Relaxed structures from a DFT study of the aqueous cleavage of the Ge-Si bond of GeH2(SiH3)-SiH3 (a cluster model of SiGe) by HO2⁻ (keeping its O-O bond); 3 further explicit waters

They can include metastable forms and fragments. Learned potentials proposed many of the starting structures.

The reactants' complex (1 Ge, 15 H, 5 O and 2 Si atoms, charge -1, singlet), relaxed in B3LYP-D4 in a continuum of water:
23
pbc="F F F"
Si -1.265 -2.064 -1.047
Ge -2.023 0.203 -1.032
Si -2.753 0.888 1.139
O 1.647 0.39 0.344
O 1.309 1.809 0.456
O 4.257 0.366 0.697
O 0.997 -0.71 2.635
O 1.764 -0.094 -2.248
H -0.152 -2.258 -0.085
H -0.806 -2.463 -2.403
H -2.388 -2.954 -0.653
H -3.207 0.341 -2.017
H -0.914 1.155 -1.531
H -1.668 0.705 2.137
H -3.155 2.32 1.137
H -3.921 0.07 1.56
H 0.507 1.881 -0.089
H 3.26 0.388 0.547
H 4.641 0.62 -0.155
H 1.214 -0.275 1.75
H 0.037 -0.624 2.723
H 0.918 0.214 -2.604
H 1.702 0.092 -1.26

The products' complex (1 Ge, 15 H, 5 O and 2 Si atoms, charge -1, singlet), relaxed in B3LYP-D4 in a continuum of water:
23
pbc="F F F"
Si -2.357 1.706 -0.477
Ge -1.482 -0.404 -1.195
Si 2.284 1.073 -1.754
O -0.161 -0.734 1.1
O 0.106 -0.759 -0.347
O -1.279 -3.084 1.548
O 2.156 -1.64 1.996
O 0.52 1.691 1.873
H -2.727 1.668 0.959
H -1.375 2.793 -0.71
H -3.582 1.987 -1.274
H -1.07 -0.443 -2.681
H -2.435 -1.577 -0.869
H 0.972 1.741 -1.915
H 3.312 1.887 -2.459
H 2.26 -0.276 -2.364
H 2.655 0.995 -0.321
H -0.867 -2.18 1.378
H 2.151 -2.59 1.811
H 1.268 -1.309 1.654
H -2.031 -3.122 0.939
H 0.258 0.769 1.563
H 1.424 1.809 1.546

An intermediate (1 Ge, 15 H, 5 O and 2 Si atoms, charge -1, singlet), relaxed in B3LYP-D4 in a continuum of water:
23
pbc="F F F"
Si 1.899 -1.147 2.332
Ge 1.899 1.121 1.567
Si -1.263 -1.987 0.18
O 0.617 1.326 0.223
O -0.701 1.106 0.792
O -2.251 2.376 -1.11
O -1.164 1.099 -3.375
O 0.943 -0.226 -2.038
H 0.717 -1.416 3.183
H 1.929 -2.071 1.174
H 3.134 -1.335 3.14
H 3.157 1.538 0.782
H 1.521 2.166 2.632
H -2.602 -2.407 -0.413
H -1.089 -3.139 1.158
H -0.377 -2.544 -0.937
H -0.885 0.086 0.623
H -3.175 2.125 -0.958
H -1.747 1.929 -0.387
H -1.582 1.554 -2.611
H -0.419 0.601 -2.972
H 0.866 0.329 -1.226
H 0.572 -1.083 -1.76
